Relaxed structures from a DFT study of an adlayer of iPr-amd on Al/Ni-terminated NiAl(110)

They can include metastable forms and reference structures, such as a clean host or a free molecule. Learned potentials proposed many of the starting structures, and made any amorphous part.

A slab (Al56C8H17N2Ni56), relaxed in rev-vdW-DF2 with the first 56 atoms held:
139
Lattice="14.112 0 0 -4.704 11.6418 0 0 0 27.5" pbc="T T F"
Ni 0 0 6
Ni 7.056 0 6
Al 4.704 0.832 6
Al 11.76 0.832 6
Ni 2.352 1.663 6
Ni 9.408 1.663 6
Al 0 2.495 6
Al 7.056 2.495 6
Ni 4.704 3.326 6
Ni 11.76 3.326 6
Al 2.352 4.158 6
Al 9.408 4.158 6
Ni 0 4.989 6
Ni 7.056 4.989 6
Al -2.352 5.821 6
Al 4.704 5.821 6
Ni 2.352 6.652 6
Ni 9.408 6.652 6
Al 0 7.484 6
Al 7.056 7.484 6
Ni -2.352 8.316 6
Ni 4.704 8.316 6
Al 2.352 9.147 6
Al 9.408 9.147 6
Ni 0 9.979 6
Ni 7.056 9.979 6
Al -2.352 10.81 6
Al 4.704 10.81 6
Ni 3.528 0 8.037
Ni 10.584 0 8.037
Al 1.176 0.832 8.037
Al 8.232 0.832 8.037
Ni 5.88 1.663 8.037
Ni 12.936 1.663 8.037
Al 3.528 2.495 8.037
Al 10.584 2.495 8.037
Ni 1.176 3.326 8.037
Ni 8.232 3.326 8.037
Al -1.176 4.158 8.037
Al 5.88 4.158 8.037
Ni 3.528 4.989 8.037
Ni 10.584 4.989 8.037
Al 1.176 5.821 8.037
Al 8.232 5.821 8.037
Ni -1.176 6.652 8.037
Ni 5.88 6.652 8.037
Al 3.528 7.484 8.037
Al 10.584 7.484 8.037
Ni 1.176 8.316 8.037
Ni 8.232 8.316 8.037
Al -1.176 9.147 8.037
Al 5.88 9.147 8.037
Ni -3.528 9.979 8.037
Ni 3.528 9.979 8.037
Al 1.176 10.81 8.037
Al 8.232 10.81 8.037
Ni 7.06 0.004 10.038
Ni 9.408 1.663 10.049
Ni 11.755 3.323 10.039
Ni -0.014 4.997 10.016
Ni 7.067 4.991 10.031
Al 4.722 5.833 10.044
Ni 9.406 6.645 10.044
Ni 2.362 6.663 10.026
Ni -2.362 8.306 10.026
Ni 4.705 8.323 10.044
Al 9.389 9.135 10.044
Ni 0.013 9.972 10.017
Ni 7.044 9.977 10.031
Ni 0.02 0.001 10.082
Al 4.712 0.837 10.056
Al 11.759 0.828 10.07
Al -0.008 2.489 10.055
Al 7.057 2.498 10.07
Ni 4.684 3.325 10.081
Al 2.351 4.16 10.079
Al 9.41 4.155 10.07
Al 11.756 5.817 10.075
Al 0 7.484 10.067
Al 7.056 7.484 10.068
Al 2.356 9.152 10.075
Al -2.35 10.811 10.082
Al 4.702 10.814 10.07
Ni 2.353 1.665 10.185
Ni 1.113 3.338 11.946
Ni 10.57 0.003 11.996
Ni 5.867 1.668 11.991
Ni 12.946 1.659 11.989
Ni 8.245 3.324 11.996
Ni 3.579 5.042 11.951
Ni 10.578 4.981 12
Ni -1.178 6.652 11.99
Ni 5.882 6.66 11.991
Ni 1.177 8.318 11.99
Ni 8.229 8.308 11.991
Ni -3.581 9.926 11.95
Ni 3.534 9.988 12
Ni -1.11 11.636 11.953
Al 1.176 5.828 12.143
Al -1.178 9.142 12.141
Al 8.223 0.837 12.201
Al 10.592 2.49 12.201
Al -1.188 4.16 12.201
Al 5.912 4.163 12.152
Al 8.23 5.819 12.201
Al 3.528 7.503 12.191
Al 10.583 7.466 12.191
Al 5.882 9.149 12.202
Al 1.189 10.809 12.2
Al 8.199 10.805 12.154
Al 1.189 0.828 12.383
Al 3.515 2.498 12.397
H 3.617 4.568 14.014
H -3.633 10.425 14.025
N 1.727 0.7 14.271
N 2.954 2.657 14.288
C 3.384 3.934 14.91
C -3.387 11.066 14.911
C 2.293 1.707 14.957
H -1.347 10.33 14.988
H 5.456 3.289 15.06
H 1.341 4.656 15.118
H 13.362 0.059 15.15
C 2.304 4.727 15.648
C -2.257 10.305 15.607
C 4.709 3.827 15.665
H 2.598 5.788 15.667
H -2.557 9.252 15.729
C 9.422 11.137 15.71
H 5.097 4.837 15.868
H 9.04 10.117 15.871
C 2.117 1.797 16.452
H 4.618 3.302 16.628
H -2.001 10.689 16.605
H 1.158 2.295 16.669
H 2.156 4.409 16.688
H -4.57 11.611 16.693
H 2.079 0.808 16.909
H 2.918 2.366 16.928

A slab (Al56C8H17N2Ni56), relaxed in rev-vdW-DF2 with the first 56 atoms held:
139
Lattice="14.112 0 0 -4.704 11.6418 0 0 0 27.5" pbc="T T F"
Ni 0 0 6
Ni 7.056 0 6
Al 4.704 0.832 6
Al 11.76 0.832 6
Ni 2.352 1.663 6
Ni 9.408 1.663 6
Al 0 2.495 6
Al 7.056 2.495 6
Ni 4.704 3.326 6
Ni 11.76 3.326 6
Al 2.352 4.158 6
Al 9.408 4.158 6
Ni 0 4.989 6
Ni 7.056 4.989 6
Al -2.352 5.821 6
Al 4.704 5.821 6
Ni 2.352 6.652 6
Ni 9.408 6.652 6
Al 0 7.484 6
Al 7.056 7.484 6
Ni -2.352 8.316 6
Ni 4.704 8.316 6
Al 2.352 9.147 6
Al 9.408 9.147 6
Ni 0 9.979 6
Ni 7.056 9.979 6
Al -2.352 10.81 6
Al 4.704 10.81 6
Ni 3.528 0 8.037
Ni 10.584 0 8.037
Al 1.176 0.832 8.037
Al 8.232 0.832 8.037
Ni 5.88 1.663 8.037
Ni 12.936 1.663 8.037
Al 3.528 2.495 8.037
Al 10.584 2.495 8.037
Ni 1.176 3.326 8.037
Ni 8.232 3.326 8.037
Al -1.176 4.158 8.037
Al 5.88 4.158 8.037
Ni 3.528 4.989 8.037
Ni 10.584 4.989 8.037
Al 1.176 5.821 8.037
Al 8.232 5.821 8.037
Ni -1.176 6.652 8.037
Ni 5.88 6.652 8.037
Al 3.528 7.484 8.037
Al 10.584 7.484 8.037
Ni 1.176 8.316 8.037
Ni 8.232 8.316 8.037
Al -1.176 9.147 8.037
Al 5.88 9.147 8.037
Ni -3.528 9.979 8.037
Ni 3.528 9.979 8.037
Al 1.176 10.81 8.037
Al 8.232 10.81 8.037
Ni 7.061 0.004 10.038
Ni 9.408 1.663 10.049
Ni 11.756 3.322 10.039
Ni -0.013 4.996 10.017
Ni 7.068 4.991 10.031
Al 4.723 5.833 10.044
Ni 9.407 6.645 10.044
Ni 2.362 6.662 10.026
Ni -2.362 8.305 10.026
Ni 4.706 8.323 10.044
Al 9.39 9.135 10.044
Ni 0.014 9.972 10.016
Ni 7.045 9.977 10.031
Ni 0.02 0.001 10.082
Al 4.713 0.837 10.055
Al 11.76 0.828 10.07
Al -0.008 2.489 10.056
Al 7.058 2.498 10.07
Ni 4.685 3.325 10.082
Al 2.35 4.157 10.082
Al 9.41 4.154 10.07
Al 11.756 5.816 10.075
Al 0 7.484 10.067
Al 7.056 7.484 10.068
Al 2.357 9.151 10.075
Al -2.351 10.808 10.08
Al 4.702 10.813 10.07
Ni 2.351 1.661 10.185
Ni -1.112 11.63 11.945
Ni 10.572 0.002 11.996
Ni 5.87 1.667 11.989
Ni 12.949 1.658 11.991
Ni 1.11 3.332 11.953
Ni 8.246 3.323 11.996
Ni 3.58 5.042 11.95
Ni 10.578 4.98 12
Ni -1.177 6.651 11.99
Ni 5.884 6.66 11.991
Ni 1.179 8.316 11.99
Ni 8.23 8.308 11.991
Ni -3.579 9.925 11.951
Ni 3.534 9.987 12
Al 1.178 5.826 12.141
Al -1.176 9.14 12.142
Al 8.224 0.836 12.201
Al 10.593 2.489 12.201
Al -1.189 4.159 12.201
Al 5.913 4.163 12.154
Al 8.23 5.819 12.202
Al 3.529 7.502 12.191
Al 10.584 7.465 12.191
Al 5.883 9.149 12.202
Al 1.188 10.808 12.201
Al 8.2 10.805 12.153
Al 1.189 0.828 12.397
Al 3.515 2.499 12.382
H 3.632 4.545 14.024
H -3.604 10.395 14.013
N 1.754 0.668 14.287
N 2.978 2.627 14.271
C 3.385 3.904 14.911
C -3.371 11.029 14.909
C 2.414 1.619 14.957
H 1.342 4.631 14.989
H 13.37 0.021 15.066
H -1.324 10.318 15.109
H 5.453 3.273 15.153
C 2.254 4.664 15.605
C -2.285 10.242 15.642
C 4.687 3.835 15.711
H 2.549 5.718 15.719
H -2.572 9.179 15.661
C 9.417 11.128 15.668
H 5.067 4.856 15.872
H 9.035 10.115 15.869
C 2.591 1.53 16.452
H 0.1 0.008 16.631
H 2.003 4.286 16.606
H 3.556 1.046 16.67
H 4.567 3.362 16.695
H -2.134 10.56 16.682
H 1.797 0.951 16.927
H 2.613 2.52 16.909

A slab (Al56C8H17N2Ni56), relaxed in rev-vdW-DF2 with the first 56 atoms held:
139
Lattice="14.112 0 0 -4.704 11.6418 0 0 0 27.5" pbc="T T F"
Ni 0 0 6
Ni 7.056 0 6
Al 4.704 0.832 6
Al 11.76 0.832 6
Ni 2.352 1.663 6
Ni 9.408 1.663 6
Al 0 2.495 6
Al 7.056 2.495 6
Ni 4.704 3.326 6
Ni 11.76 3.326 6
Al 2.352 4.158 6
Al 9.408 4.158 6
Ni 0 4.989 6
Ni 7.056 4.989 6
Al -2.352 5.821 6
Al 4.704 5.821 6
Ni 2.352 6.652 6
Ni 9.408 6.652 6
Al 0 7.484 6
Al 7.056 7.484 6
Ni -2.352 8.316 6
Ni 4.704 8.316 6
Al 2.352 9.147 6
Al 9.408 9.147 6
Ni 0 9.979 6
Ni 7.056 9.979 6
Al -2.352 10.81 6
Al 4.704 10.81 6
Ni 3.528 0 8.037
Ni 10.584 0 8.037
Al 1.176 0.832 8.037
Al 8.232 0.832 8.037
Ni 5.88 1.663 8.037
Ni 12.936 1.663 8.037
Al 3.528 2.495 8.037
Al 10.584 2.495 8.037
Ni 1.176 3.326 8.037
Ni 8.232 3.326 8.037
Al -1.176 4.158 8.037
Al 5.88 4.158 8.037
Ni 3.528 4.989 8.037
Ni 10.584 4.989 8.037
Al 1.176 5.821 8.037
Al 8.232 5.821 8.037
Ni -1.176 6.652 8.037
Ni 5.88 6.652 8.037
Al 3.528 7.484 8.037
Al 10.584 7.484 8.037
Ni 1.176 8.316 8.037
Ni 8.232 8.316 8.037
Al -1.176 9.147 8.037
Al 5.88 9.147 8.037
Ni -3.528 9.979 8.037
Ni 3.528 9.979 8.037
Al 1.176 10.81 8.037
Al 8.232 10.81 8.037
Ni 7.089 0.027 10.003
Al 4.718 0.853 10.047
Ni 2.361 1.663 10.029
Ni 9.407 1.657 10.036
Ni 4.708 3.348 10.042
Ni 11.721 3.288 9.992
Ni 7.05 4.996 10.045
Ni 9.404 6.64 10.032
Ni 4.721 8.32 10.037
Ni 7.064 9.96 10.047
Ni 9.403 11.616 10.041
Al 11.754 0.808 10.06
Al -0.004 2.469 10.052
Al 7.061 2.509 10.064
Al 9.39 4.149 10.057
Al 2.358 4.165 10.066
Ni 0.008 5.002 10.121
Al 4.699 5.835 10.069
Al 11.754 5.807 10.092
Ni 2.332 6.681 10.088
Al 7.06 7.479 10.07
Ni -2.309 8.298 10.121
Al 9.419 9.126 10.065
Al 2.369 9.163 10.066
Ni -0.011 9.963 10.083
Al -2.356 10.814 10.065
Al 4.723 10.811 10.057
Al -0.01 7.467 10.16
Ni 3.555 0.043 11.957
Ni 12.924 1.587 11.983
Ni 5.894 1.718 11.989
Ni 1.175 3.312 11.954
Ni 8.229 3.328 12.002
Al -1.248 4.006 12.033
Ni 10.52 4.92 11.993
Ni 3.536 4.998 12.001
Ni 5.889 6.654 11.997
Ni 8.229 8.301 11.998
Ni 1.278 8.368 12.031
Ni -3.531 9.963 11.988
Ni 3.581 10.025 11.986
Ni 5.885 11.623 12
Al 1.238 10.911 12.053
Al 1.186 0.82 12.18
Al 8.243 0.848 12.206
Al 3.525 2.512 12.195
Al 10.569 2.453 12.198
Al 5.881 4.178 12.208
Al 8.224 5.816 12.213
Ni -1.277 6.44 12.206
Al 3.571 7.509 12.19
Al 10.55 7.451 12.164
Al 5.893 9.14 12.212
Al -1.187 9.225 12.216
Al 8.239 10.776 12.207
Al 1.237 5.844 12.259
N -0.039 8.531 13.633
N 0.012 6.114 13.818
C -0.66 7.293 14.039
H 0.378 4.111 14.096
H 1.111 10.152 14.179
H 11.974 4.45 14.658
C 0.51 9.405 14.741
C 0.009 4.929 14.755
H -1.272 10.663 14.877
H -2.439 6.574 15.048
H 2.225 8.104 15.037
H -2.278 8.335 14.983
C -1.723 7.398 15.111
C -1.298 4.426 15.369
H 2.04 5.443 15.368
C -0.507 10.226 15.538
C 1.496 8.671 15.636
H -1.146 3.373 15.654
C 1.086 5.132 15.819
H 0.026 11.06 16.02
H -1.278 7.397 16.122
H 2.046 9.399 16.25
H 1.249 4.177 16.342
H -1.583 4.98 16.273
H 0.986 7.98 16.322
H -1.004 9.649 16.329
H 0.782 5.879 16.567

A slab (Al56C8H17N2Ni56), relaxed in rev-vdW-DF2 with the first 56 atoms held:
139
Lattice="14.112 0 0 -4.704 11.6418 0 0 0 27.5" pbc="T T F"
Ni 0 0 6
Ni 7.056 0 6
Al 4.704 0.832 6
Al 11.76 0.832 6
Ni 2.352 1.663 6
Ni 9.408 1.663 6
Al 0 2.495 6
Al 7.056 2.495 6
Ni 4.704 3.326 6
Ni 11.76 3.326 6
Al 2.352 4.158 6
Al 9.408 4.158 6
Ni 0 4.989 6
Ni 7.056 4.989 6
Al -2.352 5.821 6
Al 4.704 5.821 6
Ni 2.352 6.652 6
Ni 9.408 6.652 6
Al 0 7.484 6
Al 7.056 7.484 6
Ni -2.352 8.316 6
Ni 4.704 8.316 6
Al 2.352 9.147 6
Al 9.408 9.147 6
Ni 0 9.979 6
Ni 7.056 9.979 6
Al -2.352 10.81 6
Al 4.704 10.81 6
Ni 3.528 0 8.037
Ni 10.584 0 8.037
Al 1.176 0.832 8.037
Al 8.232 0.832 8.037
Ni 5.88 1.663 8.037
Ni 12.936 1.663 8.037
Al 3.528 2.495 8.037
Al 10.584 2.495 8.037
Ni 1.176 3.326 8.037
Ni 8.232 3.326 8.037
Al -1.176 4.158 8.037
Al 5.88 4.158 8.037
Ni 3.528 4.989 8.037
Ni 10.584 4.989 8.037
Al 1.176 5.821 8.037
Al 8.232 5.821 8.037
Ni -1.176 6.652 8.037
Ni 5.88 6.652 8.037
Al 3.528 7.484 8.037
Al 10.584 7.484 8.037
Ni 1.176 8.316 8.037
Ni 8.232 8.316 8.037
Al -1.176 9.147 8.037
Al 5.88 9.147 8.037
Ni -3.528 9.979 8.037
Ni 3.528 9.979 8.037
Al 1.176 10.81 8.037
Al 8.232 10.81 8.037
Ni 0.004 0.001 10.029
Ni 7.055 0.017 10.015
Ni 2.353 1.668 10.047
Ni 9.41 1.663 10.04
Ni 4.702 3.33 10.041
Ni 11.757 3.318 10.046
Ni -0.009 4.974 10.028
Ni 7.06 4.978 10.021
Ni 9.413 6.652 10.031
Al -0.011 7.47 10.042
Ni -2.353 8.315 10.036
Ni -0.007 9.976 10.027
Al 4.703 0.833 10.071
Al 11.759 0.825 10.071
Al -0.001 2.489 10.067
Al 7.056 2.496 10.076
Al 2.352 4.162 10.069
Al 9.411 4.155 10.072
Al 4.705 5.824 10.063
Al 11.757 5.813 10.069
Ni 2.375 6.678 10.087
Al 7.058 7.483 10.065
Al 9.409 9.149 10.058
Al 2.363 9.153 10.085
Ni 7.037 9.961 10.061
Al -2.35 10.814 10.07
Al 4.71 10.816 10.052
Ni 4.717 8.325 10.182
Ni 1.124 8.284 11.944
Ni 3.531 0.002 11.996
Ni 5.878 1.669 11.995
Ni 12.936 1.664 11.992
Ni 1.175 3.306 11.99
Ni 8.238 3.321 11.997
Ni 3.538 5.009 11.989
Ni 10.585 4.981 11.999
Ni -1.175 6.646 11.984
Ni 5.898 6.639 11.959
Ni 8.228 8.321 11.975
Ni -3.528 9.973 11.983
Ni 3.577 10.031 11.962
Ni 5.867 11.603 11.99
Al 1.165 5.784 12.13
Al 1.185 10.811 12.141
Al 8.237 10.818 12.127
Al 1.173 0.821 12.199
Al 8.23 0.837 12.204
Al 3.53 2.504 12.191
Al 10.585 2.475 12.191
Al -1.174 4.153 12.197
Al 5.884 4.164 12.199
Al 8.234 5.809 12.164
Al 10.593 7.475 12.166
Al -1.187 9.149 12.184
Al 3.562 7.5 12.426
Al 5.893 9.124 12.613
H 1.489 8.039 13.918
N 3.492 8.012 14.325
H 8.5 8.601 14.256
N 5.683 8.795 14.582
H 7.354 11.05 14.64
C 2.104 8.001 14.86
H 2.038 5.827 14.971
C 4.531 8.357 15.107
H 2.058 10.161 15.073
H 7.869 7.251 15.23
C 8.064 8.334 15.235
H 0.564 6.65 15.542
C 1.664 6.698 15.532
C 6.79 9.119 15.527
H 0.585 9.326 15.622
C 1.685 9.27 15.603
C 7.019 10.63 15.601
H 6.09 11.155 15.872
H 8.824 8.556 16.001
H 7.789 10.858 16.354
H 6.485 8.811 16.531
H 2.009 6.597 16.572
C 4.4 8.194 16.609
H 2.035 9.316 16.643
H 3.422 7.81 16.882
H 5.144 7.465 16.964
H 4.566 9.139 17.147

A slab (Al56C8H17N2Ni56), relaxed in rev-vdW-DF2 with the first 56 atoms held:
139
Lattice="14.112 0 0 -4.704 11.6418 0 0 0 27.5" pbc="T T F"
Ni 0 0 6
Ni 7.056 0 6
Al 4.704 0.832 6
Al 11.76 0.832 6
Ni 2.352 1.663 6
Ni 9.408 1.663 6
Al 0 2.495 6
Al 7.056 2.495 6
Ni 4.704 3.326 6
Ni 11.76 3.326 6
Al 2.352 4.158 6
Al 9.408 4.158 6
Ni 0 4.989 6
Ni 7.056 4.989 6
Al -2.352 5.821 6
Al 4.704 5.821 6
Ni 2.352 6.652 6
Ni 9.408 6.652 6
Al 0 7.484 6
Al 7.056 7.484 6
Ni -2.352 8.316 6
Ni 4.704 8.316 6
Al 2.352 9.147 6
Al 9.408 9.147 6
Ni 0 9.979 6
Ni 7.056 9.979 6
Al -2.352 10.81 6
Al 4.704 10.81 6
Ni 3.528 0 8.037
Ni 10.584 0 8.037
Al 1.176 0.832 8.037
Al 8.232 0.832 8.037
Ni 5.88 1.663 8.037
Ni 12.936 1.663 8.037
Al 3.528 2.495 8.037
Al 10.584 2.495 8.037
Ni 1.176 3.326 8.037
Ni 8.232 3.326 8.037
Al -1.176 4.158 8.037
Al 5.88 4.158 8.037
Ni 3.528 4.989 8.037
Ni 10.584 4.989 8.037
Al 1.176 5.821 8.037
Al 8.232 5.821 8.037
Ni -1.176 6.652 8.037
Ni 5.88 6.652 8.037
Al 3.528 7.484 8.037
Al 10.584 7.484 8.037
Ni 1.176 8.316 8.037
Ni 8.232 8.316 8.037
Al -1.176 9.147 8.037
Al 5.88 9.147 8.037
Ni -3.528 9.979 8.037
Ni 3.528 9.979 8.037
Al 1.176 10.81 8.037
Al 8.232 10.81 8.037
Ni 7.072 0.004 10.037
Ni 9.415 1.645 10.047
Ni 4.737 3.349 10.003
Ni 11.754 3.3 10.039
Al 2.369 4.179 10.043
Ni 0.009 4.993 10.025
Ni 7.057 4.983 10.036
Ni 9.378 6.619 10.002
Ni 2.359 6.676 10.038
Ni 4.699 8.322 10.045
Ni 7.055 9.965 10.031
Al 4.719 0.842 10.068
Al 11.766 0.81 10.062
Ni 2.34 1.645 10.081
Al -0.005 2.504 10.064
Al 7.074 2.494 10.058
Al 9.401 4.134 10.057
Al 4.711 5.834 10.063
Al 11.757 5.797 10.051
Al 0.004 7.494 10.065
Al 7.041 7.474 10.057
Ni -2.349 8.331 10.126
Al 9.405 9.137 10.097
Al 2.346 9.163 10.066
Ni -0.03 10 10.099
Al 4.708 10.804 10.07
Ni -4.668 11.636 10.103
Al -2.369 10.787 10.166
Ni 3.618 0.033 12.029
Ni 12.925 1.646 11.98
Ni 5.931 1.705 11.985
Ni 8.241 3.307 11.999
Ni 1.21 3.381 11.953
Ni 10.573 4.912 11.975
Ni 3.545 5.041 11.987
Ni -1.171 6.632 11.952
Ni 5.877 6.652 12.002
Ni 8.175 8.245 11.993
Ni 1.184 8.328 11.994
Ni 3.536 9.979 11.996
Ni 5.877 11.625 11.997
Al 3.591 2.591 12.053
Al 10.534 7.333 12.062
Al 8.244 0.823 12.212
Al 1.156 0.93 12.203
Al 10.589 2.46 12.208
Al -1.164 4.143 12.174
Al 5.894 4.172 12.205
Al 1.182 5.84 12.178
Al 8.218 5.78 12.194
Al 3.529 7.503 12.206
Al 5.875 9.14 12.212
Ni -3.631 9.757 12.234
Al 1.212 10.831 12.19
Al 8.204 10.777 12.153
Al -1.134 9.14 12.327
N 2.295 0.244 13.61
N -2.324 9.469 13.902
C -3.057 10.651 13.989
H 3.541 1.778 14.21
H 10.9 6.631 14.532
H -0.782 7.171 14.559
C 2.882 1.057 14.74
H 14.052 0.009 14.834
H 1.181 2.417 14.863
H 9.661 7.873 14.861
C -4.14 10.771 15.045
H -0.165 11.322 15.021
C -2.37 8.559 15.118
H 9.322 9.888 15.059
C 10.647 7.496 15.168
C -1 7.923 15.334
H -0.194 8.671 15.321
C 1.894 1.914 15.535
C 3.807 0.234 15.628
H -2.541 9.245 15.961
H 2.459 2.698 16.063
H -3.718 10.901 16.057
H 10.562 7.118 16.199
H 4.358 0.904 16.305
H 1.331 1.347 16.288
H -0.99 7.415 16.311
H -1.451 11.159 16.253

A slab (Al56C16H34N4Ni56), relaxed in rev-vdW-DF2 with the first 56 atoms held:
166
Lattice="14.112 0 0 -4.704 11.6418 0 0 0 27.5" pbc="T T F"
Ni 0 0 6
Ni 7.056 0 6
Al 4.704 0.832 6
Al 11.76 0.832 6
Ni 2.352 1.663 6
Ni 9.408 1.663 6
Al 0 2.495 6
Al 7.056 2.495 6
Ni 4.704 3.326 6
Ni 11.76 3.326 6
Al 2.352 4.158 6
Al 9.408 4.158 6
Ni 0 4.989 6
Ni 7.056 4.989 6
Al -2.352 5.821 6
Al 4.704 5.821 6
Ni 2.352 6.652 6
Ni 9.408 6.652 6
Al 0 7.484 6
Al 7.056 7.484 6
Ni -2.352 8.316 6
Ni 4.704 8.316 6
Al 2.352 9.147 6
Al 9.408 9.147 6
Ni 0 9.979 6
Ni 7.056 9.979 6
Al -2.352 10.81 6
Al 4.704 10.81 6
Ni 3.528 0 8.037
Ni 10.584 0 8.037
Al 1.176 0.832 8.037
Al 8.232 0.832 8.037
Ni 5.88 1.663 8.037
Ni 12.936 1.663 8.037
Al 3.528 2.495 8.037
Al 10.584 2.495 8.037
Ni 1.176 3.326 8.037
Ni 8.232 3.326 8.037
Al -1.176 4.158 8.037
Al 5.88 4.158 8.037
Ni 3.528 4.989 8.037
Ni 10.584 4.989 8.037
Al 1.176 5.821 8.037
Al 8.232 5.821 8.037
Ni -1.176 6.652 8.037
Ni 5.88 6.652 8.037
Al 3.528 7.484 8.037
Al 10.584 7.484 8.037
Ni 1.176 8.316 8.037
Ni 8.232 8.316 8.037
Al -1.176 9.147 8.037
Al 5.88 9.147 8.037
Ni -3.528 9.979 8.037
Ni 3.528 9.979 8.037
Al 1.176 10.81 8.037
Al 8.232 10.81 8.037
Ni 2.365 1.674 10.01
Ni 4.713 3.318 10.047
Al 2.37 4.164 10.042
Ni 7.044 4.973 10.027
Al -2.351 5.825 10.046
Ni 2.366 6.641 10.001
Ni 9.395 6.662 9.999
Al 0.002 7.48 10.049
Ni 4.717 8.33 10.025
Al 9.391 9.138 10.043
Ni 7.047 9.984 10.046
Ni 9.399 11.627 10.01
Al 4.715 0.827 10.056
Al 11.751 0.832 10.057
Ni 9.417 1.684 10.076
Al -0.003 2.487 10.076
Al 7.044 2.469 10.054
Al 9.409 4.155 10.075
Ni -0.012 4.968 10.064
Al 4.712 5.822 10.063
Al 7.049 7.48 10.064
Ni -2.337 8.336 10.066
Al 2.35 9.147 10.078
Al -2.346 10.815 10.076
Al 4.715 10.832 10.054
Ni 2.344 11.618 10.071
Ni 11.757 3.328 10.187
Ni 0.005 9.975 10.191
Ni 1.236 3.344 11.941
Ni 10.598 5.036 11.944
Ni -3.583 9.957 11.941
Ni 3.558 0.041 11.959
Ni 10.593 0.034 12.007
Ni 5.871 1.621 12.01
Ni 12.913 1.612 11.958
Ni 8.177 3.304 11.953
Ni 3.537 4.982 11.982
Ni 5.882 6.65 11.996
Ni -1.175 6.651 11.961
Ni 1.161 8.269 11.956
Ni 8.223 8.32 11.982
Ni 3.58 9.994 11.956
Al 1.18 0.829 12.127
Al 1.195 5.833 12.127
Al 8.226 5.831 12.121
Al 3.54 7.472 12.116
Al 10.565 7.467 12.125
Al 8.23 0.826 12.172
Al 3.539 2.488 12.205
Al 5.87 4.148 12.189
Al 5.889 9.152 12.19
Al 8.223 10.811 12.203
Al -1.149 4.154 12.359
Al -1.201 9.141 12.373
Al 10.598 2.526 12.45
Al 1.17 10.77 12.475
H 8.616 3.417 13.999
H 0.815 3.773 14.077
H -3.191 9.58 14.059
H 3.127 9.92 14.091
N 10.637 3.357 14.284
N -1.211 3.802 14.289
N -1.17 9.506 14.312
N 1.098 9.944 14.306
H 2.381 7.606 14.694
C 9.291 3.487 14.892
C 0.115 3.799 14.949
H 9.378 5.663 14.922
C -2.509 9.515 14.944
C 2.425 9.765 14.948
C 11.751 3.68 14.959
H -2.616 7.345 14.969
C -0.043 9.714 14.988
H 0.155 1.643 15.092
H 0.176 5.968 15.1
H 2.226 0.018 15.237
H 9.137 1.361 15.216
C 2.717 8.346 15.437
C 8.948 4.841 15.516
H 7.853 4.965 15.51
H 7.149 0.18 15.627
C -2.881 8.193 15.622
H 3.804 8.225 15.568
C 0.435 2.512 15.708
C 0.472 5.088 15.695
C 8.904 2.291 15.752
H 1.564 5.13 15.84
H 10.142 8.165 15.794
H -3.943 10.848 15.836
C -2.848 10.764 15.758
H 7.82 2.318 15.944
H 1.521 2.464 15.891
C 2.802 10.841 15.966
H 3.899 10.885 16.053
C 11.707 3.983 16.438
H 2.241 8.095 16.397
C -0.044 9.746 16.498
H 9.286 4.948 16.556
H 11.622 5.072 16.58
H -2.383 8.042 16.592
H 9.417 2.258 16.725
H -0.067 2.42 16.682
H -0.002 5.166 16.684
H -2.442 10.757 16.779
H -0.024 10.792 16.84
H 10.863 3.503 16.936
H 12.624 3.66 16.932
H -0.928 9.262 16.915
H 0.838 9.251 16.907
H 2.399 10.653 16.971
